Relaxed structures from a DFT study of O at the Σ7 (321)[-111] symmetric tilt grain boundary in fcc Rh

They can include metastable forms and reference structures, such as a clean host or a free molecule. Learned potentials proposed many of the starting structures, and made any amorphous part.

A slab (1 O and 144 Rh atoms, net moment 10.5 μB), relaxed in r2SCAN with the first 24 atoms held:
145
Lattice="8.7772 -4.1051 0 2.1943 8.2103 0 0 0 36.84" pbc="T T F"
Rh 3.808 -0.15 16.514
Rh 1.614 3.955 16.514
Rh 8.196 3.955 16.514
Rh 6.025 -1.67 17.04
Rh 3.83 2.435 17.04
Rh 10.413 2.435 17.04
Rh 8.342 -2.913 17.57
Rh 6.148 1.192 17.57
Rh 3.953 5.297 17.57
Rh 1.571 -0.426 17.893
Rh 8.153 -0.427 17.893
Rh 5.959 3.678 17.893
Rh 4.862 -0.426 18.942
Rh 2.667 3.678 18.942
Rh 9.25 3.678 18.942
Rh 2.856 1.192 19.265
Rh 9.439 1.192 19.265
Rh 7.245 5.297 19.265
Rh 9.316 -1.67 19.795
Rh 7.122 2.435 19.795
Rh 4.927 6.54 19.795
Rh 0.517 -0.15 20.321
Rh 7.099 -0.15 20.321
Rh 4.905 3.955 20.321
O 9.28 1.958 5.769
Rh 8.238 0.449 6.494
Rh 1.702 0.458 6.496
Rh 6.062 4.6 6.501
Rh 8.201 3.166 6.854
Rh 3.854 -1.014 6.959
Rh 1.658 3.032 6.955
Rh 1.7 5.721 7.333
Rh 6.041 -2.481 7.408
Rh 3.854 1.595 7.415
Rh 6.05 0.153 7.871
Rh 3.834 4.254 7.854
Rh 10.445 4.286 7.896
Rh 8.222 -1.335 8.343
Rh 3.826 6.862 8.345
Rh 6.027 2.761 8.354
Rh 1.637 1.316 8.922
Rh 8.203 1.307 8.944
Rh 6.028 5.416 8.92
Rh 3.845 -0.141 9.424
Rh 1.651 3.981 9.401
Rh 8.248 3.958 9.39
Rh 6.049 -1.599 9.915
Rh 3.854 2.513 9.915
Rh 10.431 2.5 9.899
Rh 8.236 -3.075 10.437
Rh 6.038 1.046 10.419
Rh 3.846 5.15 10.415
Rh 1.643 -0.431 10.938
Rh 8.227 -0.432 10.939
Rh 6.032 3.681 10.939
Rh 1.646 2.212 11.427
Rh 8.227 2.218 11.423
Rh 6.031 6.316 11.425
Rh 3.845 0.741 11.917
Rh 1.649 4.845 11.914
Rh 8.229 4.846 11.919
Rh 6.029 -0.745 12.453
Rh 3.834 3.36 12.453
Rh 10.418 3.359 12.455
Rh 8.234 -2.21 12.943
Rh 6.04 1.894 12.945
Rh 3.846 5.997 12.945
Rh 1.651 0.438 13.452
Rh 8.234 0.437 13.45
Rh 6.04 4.54 13.453
Rh 3.846 -1.022 13.971
Rh 1.652 3.084 13.972
Rh 8.235 3.081 13.972
Rh 6.038 -2.489 14.481
Rh 3.844 1.617 14.483
Rh 1.649 5.724 14.478
Rh 6.025 0.141 15.005
Rh 3.828 4.247 15.005
Rh 10.412 4.245 15.006
Rh 8.222 -1.331 15.466
Rh 6.027 2.774 15.466
Rh 3.833 6.88 15.465
Rh 1.654 1.333 15.986
Rh 8.237 1.332 15.986
Rh 6.041 5.439 15.986
Rh 7.139 -2.773 20.848
Rh 4.944 1.333 20.848
Rh 2.75 5.438 20.848
Rh 4.93 -1.332 21.369
Rh 2.735 2.773 21.369
Rh 9.318 2.773 21.369
Rh 2.732 0.14 21.832
Rh 9.315 0.141 21.832
Rh 7.121 4.246 21.831
Rh 0.552 1.616 22.353
Rh 7.135 1.617 22.353
Rh 4.94 5.722 22.353
Rh 7.138 -1.023 22.863
Rh 4.943 3.082 22.863
Rh 2.749 7.187 22.863
Rh 4.943 0.436 23.382
Rh 2.749 4.541 23.383
Rh 9.332 4.541 23.382
Rh 4.943 -2.212 23.891
Rh 2.749 1.893 23.891
Rh 9.331 1.893 23.891
Rh 2.737 -0.746 24.382
Rh 9.32 -0.746 24.382
Rh 7.126 3.359 24.382
Rh 0.551 0.739 24.916
Rh 7.133 0.738 24.916
Rh 4.939 4.844 24.916
Rh 7.128 -1.894 25.412
Rh 4.934 2.211 25.412
Rh 2.739 6.316 25.412
Rh 4.934 -0.428 25.897
Rh 2.739 3.677 25.897
Rh 9.322 3.677 25.897
Rh 2.752 1.044 26.42
Rh 9.335 1.044 26.419
Rh 7.14 5.149 26.419
Rh 9.339 -1.598 26.914
Rh 7.144 2.508 26.914
Rh 4.95 6.613 26.914
Rh 0.558 -0.137 27.418
Rh 7.14 -0.137 27.418
Rh 4.946 3.968 27.418
Rh 7.121 -2.792 27.925
Rh 4.927 1.313 27.925
Rh 2.733 5.418 27.925
Rh 4.923 -1.349 28.491
Rh 2.728 2.756 28.491
Rh 9.311 2.757 28.491
Rh 2.751 0.14 28.968
Rh 9.334 0.14 28.968
Rh 7.139 4.245 28.968
Rh 0.552 1.602 29.421
Rh 7.135 1.603 29.421
Rh 4.94 5.708 29.421
Rh 7.138 -1.025 29.885
Rh 4.943 3.08 29.885
Rh 2.749 7.185 29.885
Rh 4.988 0.467 30.344
Rh 2.794 4.572 30.344
Rh 9.376 4.572 30.344

A slab (1 O and 144 Rh atoms, net moment 10.6 μB), relaxed in r2SCAN with the first 24 atoms held:
145
Lattice="8.7772 -4.1051 0 2.1943 8.2103 0 0 0 36.84" pbc="T T F"
Rh 3.808 -0.15 16.514
Rh 1.614 3.955 16.514
Rh 8.196 3.955 16.514
Rh 6.025 -1.67 17.04
Rh 3.83 2.435 17.04
Rh 10.413 2.435 17.04
Rh 8.342 -2.913 17.57
Rh 6.148 1.192 17.57
Rh 3.953 5.297 17.57
Rh 1.571 -0.426 17.893
Rh 8.153 -0.427 17.893
Rh 5.959 3.678 17.893
Rh 4.862 -0.426 18.942
Rh 2.667 3.678 18.942
Rh 9.25 3.678 18.942
Rh 2.856 1.192 19.265
Rh 9.439 1.192 19.265
Rh 7.245 5.297 19.265
Rh 9.316 -1.67 19.795
Rh 7.122 2.435 19.795
Rh 4.927 6.54 19.795
Rh 0.517 -0.15 20.321
Rh 7.099 -0.15 20.321
Rh 4.905 3.955 20.321
Rh 1.698 0.466 6.494
Rh 8.281 0.466 6.494
Rh 6.086 4.572 6.494
Rh 3.848 -1.025 6.952
Rh 1.653 3.08 6.952
Rh 8.236 3.08 6.952
Rh 6.039 -2.503 7.416
Rh 3.844 1.602 7.416
Rh 1.65 5.707 7.416
Rh 6.043 0.14 7.87
Rh 3.849 4.245 7.869
Rh 10.432 4.245 7.87
Rh 8.215 -1.349 8.346
Rh 6.021 2.756 8.346
Rh 3.826 6.861 8.346
Rh 1.637 1.313 8.912
Rh 8.22 1.313 8.912
Rh 6.025 5.418 8.912
Rh 3.85 -0.137 9.419
Rh 1.656 3.968 9.419
Rh 8.239 3.968 9.419
Rh 6.048 -1.598 9.922
Rh 3.854 2.507 9.922
Rh 10.437 2.507 9.923
Rh 8.239 -3.061 10.417
Rh 6.044 1.044 10.417
Rh 3.85 5.149 10.417
Rh 1.643 -0.428 10.939
Rh 8.226 -0.428 10.939
Rh 6.032 3.677 10.939
Rh 1.643 2.211 11.425
Rh 8.226 2.211 11.425
Rh 6.032 6.316 11.425
Rh 3.843 0.738 11.92
Rh 1.648 4.844 11.92
Rh 8.231 4.844 11.92
Rh 6.03 -0.746 12.454
Rh 3.835 3.359 12.454
Rh 10.418 3.359 12.454
Rh 8.235 -2.213 12.945
Rh 6.041 1.893 12.945
Rh 3.846 5.998 12.945
Rh 1.652 0.436 13.453
Rh 8.235 0.436 13.454
Rh 6.041 4.541 13.454
Rh 3.847 -1.023 13.973
Rh 1.653 3.082 13.973
Rh 8.235 3.082 13.973
Rh 6.038 -2.489 14.483
Rh 3.843 1.616 14.482
Rh 1.649 5.722 14.483
Rh 6.024 0.141 15.004
Rh 3.83 4.246 15.004
Rh 10.413 4.246 15.004
Rh 8.221 -1.332 15.466
Rh 6.027 2.773 15.466
Rh 3.833 6.878 15.466
Rh 1.653 1.333 15.987
Rh 8.236 1.333 15.987
Rh 6.042 5.438 15.988
Rh 7.139 -2.772 20.846
Rh 4.945 1.334 20.848
Rh 2.751 5.439 20.848
Rh 4.928 -1.331 21.367
Rh 2.734 2.774 21.365
Rh 9.318 2.775 21.37
Rh 2.731 0.144 21.833
Rh 9.315 0.141 21.828
Rh 7.122 4.247 21.832
Rh 0.548 1.613 22.355
Rh 7.135 1.618 22.352
Rh 4.941 5.724 22.352
Rh 7.132 -1.023 22.861
Rh 4.942 3.083 22.86
Rh 2.747 7.187 22.864
Rh 4.943 0.436 23.381
Rh 2.748 4.545 23.38
Rh 9.332 4.543 23.384
Rh 4.943 -2.213 23.893
Rh 2.744 1.893 23.886
Rh 9.332 1.894 23.895
Rh 2.736 -0.747 24.38
Rh 9.319 -0.741 24.364
Rh 7.127 3.36 24.383
Rh 0.552 0.742 24.923
Rh 7.137 0.739 24.918
Rh 4.942 4.844 24.912
Rh 7.133 -1.89 25.412
Rh 4.936 2.211 25.404
Rh 2.741 6.309 25.42
Rh 4.936 -0.428 25.895
Rh 2.731 3.66 25.879
Rh 9.324 3.681 25.893
Rh 2.75 1.042 26.414
Rh 9.339 1.034 26.422
Rh 7.138 5.148 26.43
Rh 9.338 -1.615 26.942
Rh 7.143 2.516 26.92
Rh 4.95 6.607 26.909
Rh 0.561 -0.142 27.421
Rh 7.141 -0.136 27.42
Rh 4.921 3.967 27.399
Rh 7.113 -2.788 27.911
Rh 4.928 1.321 27.913
Rh 2.732 5.428 27.94
Rh 9.305 2.752 28.447
Rh 4.923 -1.349 28.492
Rh 2.721 2.75 28.488
Rh 2.784 0.137 28.931
Rh 9.33 0.129 28.962
Rh 7.156 4.252 29.002
Rh 7.131 1.622 29.42
Rh 4.938 5.71 29.407
Rh 0.579 1.642 29.522
Rh 7.109 -0.977 29.88
Rh 4.95 3.088 29.872
Rh 2.772 7.156 29.972
Rh 4.984 0.485 30.34
Rh 2.802 4.561 30.338
Rh 9.374 4.561 30.323
O 0.234 0.504 31.127

A slab (1 O and 144 Rh atoms, net moment 10 μB), relaxed in r2SCAN with the first 24 atoms held:
145
Lattice="8.7772 -4.1051 0 2.1943 8.2103 0 0 0 36.84" pbc="T T F"
Rh 3.808 -0.15 16.514
Rh 1.614 3.955 16.514
Rh 8.196 3.955 16.514
Rh 6.025 -1.67 17.04
Rh 3.83 2.435 17.04
Rh 10.413 2.435 17.04
Rh 8.342 -2.913 17.57
Rh 6.148 1.192 17.57
Rh 3.953 5.297 17.57
Rh 1.571 -0.426 17.893
Rh 8.153 -0.427 17.893
Rh 5.959 3.678 17.893
Rh 4.862 -0.426 18.942
Rh 2.667 3.678 18.942
Rh 9.25 3.678 18.942
Rh 2.856 1.192 19.265
Rh 9.439 1.192 19.265
Rh 7.245 5.297 19.265
Rh 9.316 -1.67 19.795
Rh 7.122 2.435 19.795
Rh 4.927 6.54 19.795
Rh 0.517 -0.15 20.321
Rh 7.099 -0.15 20.321
Rh 4.905 3.955 20.321
Rh 1.696 0.467 6.492
Rh 8.279 0.467 6.492
Rh 6.085 4.572 6.492
Rh 3.846 -1.025 6.95
Rh 1.652 3.08 6.95
Rh 8.235 3.08 6.95
Rh 6.037 -2.503 7.414
Rh 3.843 1.602 7.414
Rh 1.649 5.708 7.414
Rh 6.042 0.14 7.868
Rh 3.848 4.245 7.868
Rh 10.43 4.245 7.868
Rh 8.214 -1.349 8.344
Rh 6.019 2.757 8.344
Rh 3.825 6.862 8.344
Rh 1.635 1.313 8.91
Rh 8.218 1.313 8.91
Rh 6.024 5.418 8.91
Rh 3.849 -0.137 9.418
Rh 1.654 3.968 9.418
Rh 8.237 3.968 9.418
Rh 6.047 -1.598 9.921
Rh 3.853 2.508 9.921
Rh 10.436 2.508 9.921
Rh 8.237 -3.061 10.416
Rh 6.043 1.044 10.416
Rh 3.849 5.149 10.416
Rh 1.642 -0.428 10.938
Rh 8.225 -0.428 10.938
Rh 6.03 3.677 10.938
Rh 1.642 2.211 11.424
Rh 8.225 2.211 11.424
Rh 6.03 6.316 11.424
Rh 3.842 0.739 11.919
Rh 1.647 4.844 11.919
Rh 8.23 4.844 11.919
Rh 6.029 -0.746 12.453
Rh 3.834 3.359 12.453
Rh 10.417 3.359 12.453
Rh 8.234 -2.212 12.944
Rh 6.04 1.893 12.944
Rh 3.846 5.998 12.944
Rh 1.652 0.436 13.453
Rh 8.234 0.436 13.453
Rh 6.04 4.541 13.453
Rh 3.846 -1.023 13.972
Rh 1.652 3.082 13.972
Rh 8.234 3.082 13.972
Rh 6.037 -2.489 14.482
Rh 3.843 1.616 14.482
Rh 1.649 5.722 14.482
Rh 6.024 0.141 15.003
Rh 3.829 4.246 15.003
Rh 10.412 4.246 15.004
Rh 8.221 -1.332 15.466
Rh 6.026 2.773 15.466
Rh 3.832 6.878 15.466
Rh 1.653 1.333 15.987
Rh 8.236 1.333 15.987
Rh 6.041 5.438 15.987
Rh 7.139 -2.772 20.846
Rh 4.944 1.333 20.849
Rh 2.75 5.438 20.845
Rh 4.93 -1.331 21.369
Rh 2.734 2.773 21.368
Rh 9.319 2.772 21.368
Rh 2.733 0.142 21.833
Rh 9.316 0.141 21.829
Rh 7.121 4.246 21.831
Rh 0.551 1.615 22.355
Rh 7.136 1.617 22.351
Rh 4.94 5.722 22.351
Rh 7.138 -1.023 22.864
Rh 4.944 3.083 22.862
Rh 2.748 7.186 22.864
Rh 4.943 0.437 23.383
Rh 2.748 4.542 23.381
Rh 9.329 4.538 23.379
Rh 4.941 -2.213 23.89
Rh 2.749 1.893 23.89
Rh 9.332 1.892 23.892
Rh 2.737 -0.748 24.38
Rh 9.323 -0.742 24.385
Rh 7.125 3.36 24.381
Rh 0.552 0.737 24.91
Rh 7.134 0.742 24.917
Rh 4.94 4.843 24.918
Rh 7.126 -1.888 25.398
Rh 4.935 2.211 25.412
Rh 2.744 6.315 25.416
Rh 4.934 -0.429 25.895
Rh 2.74 3.677 25.892
Rh 9.324 3.685 25.889
Rh 2.752 1.038 26.419
Rh 9.339 1.047 26.419
Rh 7.142 5.154 26.422
Rh 9.337 -1.604 26.905
Rh 7.14 2.516 26.913
Rh 4.951 6.61 26.915
Rh 0.56 -0.141 27.436
Rh 7.141 -0.14 27.416
Rh 4.945 3.971 27.416
Rh 7.125 -2.793 27.923
Rh 4.928 1.306 27.92
Rh 2.728 5.427 27.951
Rh 9.303 2.764 28.442
Rh 4.924 -1.354 28.493
Rh 2.736 2.759 28.473
Rh 2.752 0.142 28.971
Rh 9.334 0.148 28.957
Rh 7.148 4.246 28.989
Rh 0.556 1.647 29.392
Rh 7.133 1.603 29.409
Rh 4.931 5.706 29.424
Rh 7.139 -1.013 29.886
Rh 4.953 3.069 29.878
Rh 2.793 7.167 29.956
Rh 4.992 0.467 30.34
Rh 2.804 4.509 30.352
Rh 9.325 4.62 30.386
O 10.472 3.581 31.405

A slab (1 O and 143 Rh atoms, net moment 10 μB), relaxed in r2SCAN with the first 24 atoms held:
144
Lattice="8.7772 -4.1051 0 2.1943 8.2103 0 0 0 36.84" pbc="T T F"
Rh 3.808 -0.15 16.514
Rh 1.614 3.955 16.514
Rh 8.196 3.955 16.514
Rh 6.025 -1.67 17.04
Rh 3.83 2.435 17.04
Rh 10.413 2.435 17.04
Rh 8.342 -2.913 17.57
Rh 6.148 1.192 17.57
Rh 3.953 5.297 17.57
Rh 1.571 -0.426 17.893
Rh 8.153 -0.427 17.893
Rh 5.959 3.678 17.893
Rh 4.862 -0.426 18.942
Rh 2.667 3.678 18.942
Rh 9.25 3.678 18.942
Rh 2.856 1.192 19.265
Rh 9.439 1.192 19.265
Rh 7.245 5.297 19.265
Rh 9.316 -1.67 19.795
Rh 7.122 2.435 19.795
Rh 4.927 6.54 19.795
Rh 0.517 -0.15 20.321
Rh 7.099 -0.15 20.321
Rh 4.905 3.955 20.321
Rh 1.696 0.467 6.49
Rh 8.279 0.467 6.49
Rh 6.084 4.572 6.49
Rh 3.846 -1.025 6.949
Rh 1.652 3.08 6.949
Rh 8.234 3.08 6.949
Rh 6.037 -2.503 7.413
Rh 3.843 1.603 7.413
Rh 1.648 5.708 7.413
Rh 6.042 0.14 7.867
Rh 3.847 4.245 7.867
Rh 10.43 4.245 7.867
Rh 8.214 -1.348 8.343
Rh 6.019 2.757 8.343
Rh 3.825 6.862 8.343
Rh 1.635 1.313 8.909
Rh 8.218 1.313 8.909
Rh 6.024 5.418 8.909
Rh 3.849 -0.137 9.417
Rh 1.654 3.968 9.417
Rh 8.237 3.968 9.417
Rh 6.047 -1.597 9.92
Rh 3.853 2.508 9.92
Rh 10.436 2.508 9.92
Rh 8.237 -3.061 10.415
Rh 6.043 1.044 10.415
Rh 3.849 5.149 10.415
Rh 1.642 -0.428 10.938
Rh 8.225 -0.428 10.937
Rh 6.03 3.677 10.937
Rh 1.642 2.211 11.423
Rh 8.225 2.211 11.423
Rh 6.03 6.316 11.423
Rh 3.842 0.739 11.918
Rh 1.647 4.844 11.918
Rh 8.23 4.844 11.918
Rh 6.029 -0.746 12.453
Rh 3.834 3.359 12.452
Rh 10.417 3.359 12.453
Rh 8.234 -2.212 12.943
Rh 6.04 1.893 12.943
Rh 3.845 5.998 12.944
Rh 1.652 0.436 13.452
Rh 8.234 0.436 13.452
Rh 6.04 4.541 13.452
Rh 3.846 -1.023 13.972
Rh 1.652 3.082 13.972
Rh 8.234 3.082 13.972
Rh 6.037 -2.489 14.482
Rh 3.843 1.617 14.482
Rh 1.649 5.722 14.482
Rh 6.024 0.14 15.004
Rh 3.83 4.246 15.003
Rh 10.412 4.246 15.003
Rh 8.221 -1.332 15.465
Rh 6.027 2.773 15.465
Rh 3.832 6.878 15.466
Rh 1.653 1.333 15.986
Rh 8.236 1.333 15.987
Rh 6.041 5.438 15.987
Rh 7.138 -2.771 20.847
Rh 4.945 1.334 20.849
Rh 2.75 5.439 20.847
Rh 4.927 -1.33 21.366
Rh 2.737 2.777 21.369
Rh 9.32 2.776 21.366
Rh 2.732 0.143 21.831
Rh 9.316 0.143 21.831
Rh 7.119 4.25 21.834
Rh 0.553 1.619 22.348
Rh 7.135 1.621 22.351
Rh 4.939 5.722 22.36
Rh 7.138 -1.022 22.858
Rh 4.941 3.084 22.864
Rh 2.744 7.183 22.872
Rh 4.943 0.443 23.384
Rh 2.748 4.54 23.39
Rh 9.33 4.541 23.38
Rh 4.939 -2.208 23.889
Rh 2.749 1.899 23.895
Rh 9.325 1.888 23.891
Rh 2.734 -0.729 24.376
Rh 9.323 -0.743 24.383
Rh 7.121 3.357 24.381
Rh 0.551 0.742 24.918
Rh 7.133 0.736 24.911
Rh 4.939 4.852 24.922
Rh 7.132 -1.896 25.401
Rh 4.933 2.208 25.422
Rh 2.743 6.323 25.402
Rh 4.935 -0.443 25.886
Rh 2.746 3.688 25.911
Rh 9.324 3.674 25.889
Rh 2.756 1.029 26.417
Rh 9.347 1.047 26.428
Rh 7.137 5.144 26.412
Rh 9.344 -1.592 26.906
Rh 7.146 2.501 26.91
Rh 4.942 6.594 26.943
Rh 0.559 -0.146 27.418
Rh 7.115 -0.148 27.407
Rh 4.939 3.971 27.426
Rh 7.12 -2.794 27.91
Rh 4.922 1.323 27.931
Rh 2.735 5.408 27.986
Rh 4.9 -1.367 28.491
Rh 9.319 2.748 28.484
Rh 2.748 2.787 28.46
Rh 9.318 0.126 28.916
Rh 7.171 4.237 28.921
Rh 2.75 0.144 28.967
Rh 0.556 1.646 29.398
Rh 7.123 1.603 29.411
Rh 4.901 5.781 29.521
Rh 7.129 -1.026 29.875
Rh 2.728 7.285 29.858
Rh 4.975 3.021 29.99
Rh 4.992 0.456 30.326
Rh 9.369 4.603 30.334
O 4.686 4.574 30.949

A slab (1 O and 143 Rh atoms, net moment 11 μB), relaxed in r2SCAN with the first 24 atoms held:
144
Lattice="8.7772 -4.1051 0 2.1943 8.2103 0 0 0 36.84" pbc="T T F"
Rh 3.808 -0.15 16.514
Rh 1.614 3.955 16.514
Rh 8.196 3.955 16.514
Rh 6.025 -1.67 17.04
Rh 3.83 2.435 17.04
Rh 10.413 2.435 17.04
Rh 8.342 -2.913 17.57
Rh 6.148 1.192 17.57
Rh 3.953 5.297 17.57
Rh 1.571 -0.426 17.893
Rh 8.153 -0.427 17.893
Rh 5.959 3.678 17.893
Rh 4.862 -0.426 18.942
Rh 2.667 3.678 18.942
Rh 9.25 3.678 18.942
Rh 2.856 1.192 19.265
Rh 9.439 1.192 19.265
Rh 7.245 5.297 19.265
Rh 9.316 -1.67 19.795
Rh 7.122 2.435 19.795
Rh 4.927 6.54 19.795
Rh 0.517 -0.15 20.321
Rh 7.099 -0.15 20.321
Rh 4.905 3.955 20.321
Rh 1.696 0.467 6.491
Rh 8.279 0.467 6.492
Rh 6.085 4.572 6.492
Rh 3.846 -1.025 6.95
Rh 1.652 3.08 6.95
Rh 8.235 3.08 6.95
Rh 6.037 -2.503 7.414
Rh 3.843 1.602 7.414
Rh 1.649 5.708 7.414
Rh 6.042 0.14 7.867
Rh 3.848 4.245 7.867
Rh 10.431 4.245 7.867
Rh 8.214 -1.349 8.344
Rh 6.02 2.756 8.344
Rh 3.825 6.862 8.344
Rh 1.636 1.313 8.91
Rh 8.218 1.313 8.91
Rh 6.024 5.418 8.91
Rh 3.849 -0.137 9.418
Rh 1.655 3.968 9.418
Rh 8.237 3.968 9.417
Rh 6.047 -1.597 9.921
Rh 3.853 2.508 9.921
Rh 10.436 2.508 9.921
Rh 8.237 -3.061 10.416
Rh 6.043 1.044 10.416
Rh 3.849 5.149 10.415
Rh 1.642 -0.428 10.938
Rh 8.225 -0.428 10.938
Rh 6.031 3.677 10.938
Rh 1.642 2.211 11.424
Rh 8.225 2.211 11.424
Rh 6.03 6.316 11.424
Rh 3.842 0.739 11.919
Rh 1.648 4.844 11.919
Rh 8.231 4.844 11.919
Rh 6.029 -0.746 12.453
Rh 3.835 3.359 12.453
Rh 10.417 3.359 12.453
Rh 8.234 -2.212 12.944
Rh 6.04 1.893 12.944
Rh 3.846 5.998 12.944
Rh 1.652 0.436 13.453
Rh 8.235 0.436 13.453
Rh 6.04 4.541 13.453
Rh 3.846 -1.023 13.972
Rh 1.652 3.082 13.972
Rh 8.235 3.082 13.972
Rh 6.037 -2.489 14.482
Rh 3.843 1.617 14.482
Rh 1.649 5.722 14.482
Rh 6.024 0.14 15.004
Rh 3.83 4.246 15.003
Rh 10.412 4.246 15.004
Rh 8.221 -1.332 15.466
Rh 6.027 2.773 15.466
Rh 3.832 6.878 15.466
Rh 1.653 1.333 15.987
Rh 8.236 1.333 15.987
Rh 6.041 5.438 15.987
Rh 7.138 -2.771 20.846
Rh 4.943 1.334 20.848
Rh 2.75 5.44 20.849
Rh 4.927 -1.331 21.367
Rh 2.734 2.775 21.366
Rh 9.318 2.774 21.367
Rh 2.732 0.141 21.831
Rh 9.314 0.143 21.831
Rh 7.119 4.248 21.831
Rh 0.551 1.618 22.347
Rh 7.132 1.616 22.353
Rh 4.94 5.726 22.355
Rh 7.136 -1.021 22.859
Rh 4.94 3.083 22.861
Rh 2.748 7.184 22.874
Rh 4.942 0.437 23.381
Rh 2.747 4.538 23.383
Rh 9.331 4.545 23.38
Rh 4.942 -2.21 23.89
Rh 2.746 1.895 23.888
Rh 9.329 1.89 23.89
Rh 2.741 -0.738 24.397
Rh 9.323 -0.741 24.381
Rh 7.123 3.364 24.376
Rh 0.554 0.74 24.911
Rh 7.134 0.747 24.91
Rh 4.938 4.845 24.909
Rh 7.133 -1.899 25.4
Rh 4.932 2.218 25.41
Rh 2.739 6.312 25.407
Rh 4.936 -0.422 25.898
Rh 2.736 3.682 25.903
Rh 9.318 3.67 25.875
Rh 2.744 1.04 26.414
Rh 9.333 1.04 26.443
Rh 7.138 5.146 26.418
Rh 9.336 -1.584 26.912
Rh 7.151 2.495 26.93
Rh 4.938 6.6 26.916
Rh 7.108 -0.152 27.381
Rh 0.562 -0.146 27.402
Rh 4.939 3.973 27.413
Rh 7.127 -2.779 27.913
Rh 4.927 1.315 27.917
Rh 2.733 5.39 27.995
Rh 9.344 2.792 28.443
Rh 4.932 -1.337 28.483
Rh 2.737 2.797 28.481
Rh 2.762 0.14 28.964
Rh 9.371 0.137 28.99
Rh 7.145 4.262 28.968
Rh 0.579 1.576 29.386
Rh 4.928 5.696 29.396
Rh 7.126 1.676 29.505
Rh 4.984 3.076 29.844
Rh 2.777 7.221 29.846
Rh 7.118 -1.074 29.941
Rh 4.917 0.472 30.337
Rh 9.375 4.584 30.332
O 8.207 0.442 30.582

A slab (1 O and 144 Rh atoms, net moment 2.1 μB), relaxed in r2SCAN with the first 24 atoms held:
145
Lattice="8.7772 -4.1051 0 2.1943 8.2103 0 0 0 36.84" pbc="T T F"
Rh 3.808 -0.15 16.514
Rh 1.614 3.955 16.514
Rh 8.196 3.955 16.514
Rh 6.025 -1.67 17.04
Rh 3.83 2.435 17.04
Rh 10.413 2.435 17.04
Rh 8.342 -2.913 17.57
Rh 6.148 1.192 17.57
Rh 3.953 5.297 17.57
Rh 1.571 -0.426 17.893
Rh 8.153 -0.427 17.893
Rh 5.959 3.678 17.893
Rh 4.862 -0.426 18.942
Rh 2.667 3.678 18.942
Rh 9.25 3.678 18.942
Rh 2.856 1.192 19.265
Rh 9.439 1.192 19.265
Rh 7.245 5.297 19.265
Rh 9.316 -1.67 19.795
Rh 7.122 2.435 19.795
Rh 4.927 6.54 19.795
Rh 0.517 -0.15 20.321
Rh 7.099 -0.15 20.321
Rh 4.905 3.955 20.321
Rh 1.698 0.466 6.494
Rh 8.281 0.466 6.494
Rh 6.086 4.572 6.494
Rh 3.848 -1.025 6.952
Rh 1.653 3.08 6.952
Rh 8.236 3.08 6.952
Rh 6.039 -2.503 7.416
Rh 3.844 1.602 7.416
Rh 1.65 5.707 7.416
Rh 6.043 0.14 7.87
Rh 3.849 4.245 7.869
Rh 10.432 4.245 7.87
Rh 8.215 -1.349 8.346
Rh 6.021 2.756 8.346
Rh 3.826 6.861 8.346
Rh 1.637 1.313 8.912
Rh 8.22 1.313 8.912
Rh 6.025 5.418 8.912
Rh 3.85 -0.137 9.419
Rh 1.656 3.968 9.419
Rh 8.239 3.968 9.419
Rh 6.048 -1.598 9.922
Rh 3.854 2.507 9.922
Rh 10.437 2.507 9.923
Rh 8.239 -3.061 10.417
Rh 6.044 1.044 10.417
Rh 3.85 5.149 10.417
Rh 1.643 -0.428 10.939
Rh 8.226 -0.428 10.939
Rh 6.032 3.677 10.939
Rh 1.643 2.211 11.425
Rh 8.226 2.211 11.425
Rh 6.032 6.316 11.425
Rh 3.843 0.738 11.92
Rh 1.648 4.844 11.92
Rh 8.231 4.844 11.92
Rh 6.03 -0.746 12.454
Rh 3.835 3.359 12.454
Rh 10.418 3.359 12.454
Rh 8.235 -2.213 12.945
Rh 6.041 1.893 12.945
Rh 3.846 5.998 12.945
Rh 1.652 0.436 13.453
Rh 8.235 0.436 13.454
Rh 6.041 4.541 13.454
Rh 3.847 -1.023 13.973
Rh 1.653 3.082 13.973
Rh 8.235 3.082 13.973
Rh 6.038 -2.489 14.483
Rh 3.843 1.616 14.482
Rh 1.649 5.722 14.483
Rh 6.024 0.141 15.004
Rh 3.83 4.246 15.004
Rh 10.413 4.246 15.004
Rh 8.221 -1.332 15.466
Rh 6.027 2.773 15.466
Rh 3.833 6.878 15.466
Rh 1.653 1.333 15.987
Rh 8.236 1.333 15.987
Rh 6.042 5.438 15.988
Rh 7.139 -2.772 20.846
Rh 4.945 1.334 20.848
Rh 2.751 5.439 20.848
Rh 4.928 -1.331 21.367
Rh 2.734 2.774 21.365
Rh 9.318 2.775 21.37
Rh 2.731 0.144 21.833
Rh 9.315 0.141 21.828
Rh 7.122 4.247 21.832
Rh 0.548 1.613 22.355
Rh 7.135 1.618 22.352
Rh 4.941 5.724 22.352
Rh 7.132 -1.023 22.861
Rh 4.942 3.083 22.86
Rh 2.747 7.187 22.864
Rh 4.943 0.436 23.381
Rh 2.748 4.545 23.38
Rh 9.332 4.543 23.384
Rh 4.943 -2.213 23.893
Rh 2.744 1.893 23.886
Rh 9.332 1.894 23.895
Rh 2.736 -0.747 24.38
Rh 9.319 -0.741 24.364
Rh 7.127 3.36 24.383
Rh 0.552 0.742 24.923
Rh 7.137 0.739 24.918
Rh 4.942 4.844 24.912
Rh 7.133 -1.89 25.412
Rh 4.936 2.211 25.404
Rh 2.741 6.309 25.42
Rh 4.936 -0.428 25.895
Rh 2.731 3.66 25.879
Rh 9.324 3.681 25.893
Rh 2.75 1.042 26.414
Rh 9.339 1.034 26.422
Rh 7.138 5.148 26.43
Rh 9.338 -1.615 26.942
Rh 7.143 2.516 26.92
Rh 4.95 6.607 26.909
Rh 0.561 -0.142 27.421
Rh 7.141 -0.136 27.42
Rh 4.921 3.967 27.399
Rh 7.113 -2.788 27.911
Rh 4.928 1.321 27.913
Rh 2.732 5.428 27.94
Rh 9.305 2.752 28.447
Rh 4.923 -1.349 28.492
Rh 2.721 2.75 28.488
Rh 2.784 0.137 28.931
Rh 9.33 0.129 28.962
Rh 7.156 4.252 29.002
Rh 7.131 1.622 29.42
Rh 4.938 5.71 29.407
Rh 0.579 1.642 29.522
Rh 7.109 -0.977 29.88
Rh 4.95 3.088 29.872
Rh 2.772 7.156 29.972
Rh 4.984 0.485 30.34
Rh 2.802 4.561 30.338
Rh 9.374 4.561 30.323
O 0.234 0.504 31.127
